Tetragonal CaMgAsH from first principles

CaMgAsH was modelled from BaMgBiH (P4/nmm; itself a constructed crystal) by replacing Ba by Ca, then replacing Bi by As.

How was it computed?
Our DFT code relaxed the cell in HSE06, with our DFT code's soft PAW datasets, plane waves to 420 eV, Gaussian smearing of 0.02 eV. A copy was also relaxed with r2SCAN (our DFT code) and LDA+SOC (our DFT code).

Computing times, on virtual CPUs of a shared AMD EPYC server
Method | k-points | One run
HSE06 (our DFT code) | 6×6×3 | 45 s on 2 CPUs
r2SCAN (our DFT code) | 6×6×3 | 21 s on 1 CPU
LDA+SOC (our DFT code) | 6×6×3 | 33 s on 1 CPU
mBJ (VASP) | 6×6×3 | not given
rMGGAC (VASP) | 6×6×3 | not given
TPSSh (VASP) | 4×4×2 | not given
One run is the wall time to compute the 8-atom cell from scratch, at fixed geometry with those k-points, plus any analysis of its bands, orbitals and charges, which differs between methods. Semilocal runs correct the energies, forces and stresses of TPSSh (VASP) for a coarse k-mesh, and a single run's time leaves them out.

What does the calculation predict?
Property | Method and value
Band gap (eV) | HSE06 gives 1.41, r2SCAN gives 1.24, LDA+SOC gives 0.44
Formation energy (eV/atom) | HSE06 gives −0.846, r2SCAN gives −0.900, LDA+SOC gives −0.848
Volume per atom (Å³) | HSE06 gives 18.44, r2SCAN gives 18.41, LDA+SOC gives 17.01
Bulk modulus (GPa) | LDA+SOC gives 50
Harmonic-mean electron mass (m_e) | r2SCAN gives 0.394, LDA+SOC gives 0.373
Harmonic-mean hole mass (m_e) | r2SCAN gives 0.70, LDA+SOC gives 0.57

In HSE06 the gap is indirect.

What is known of its stability?
At 0 K, HSE06 finds no imaginary vibration at the zone centre.

Where are the atoms?
The crystal is tetragonal (P4/nmm). Its primitive cell in extended XYZ format, in Å:
8
Lattice="4.165 0 0 0 4.165 0 0 0 8.5054" pbc="T T T"
H 0 0 4.253
H 2.082 2.082 4.253
Mg 0 0 0
Mg 2.082 2.082 0
Ca 2.082 0 3.149
Ca 0 2.082 5.356
As 2.082 0 6.866
As 0 2.082 1.639

Ca has 4 H at 2.36 Å.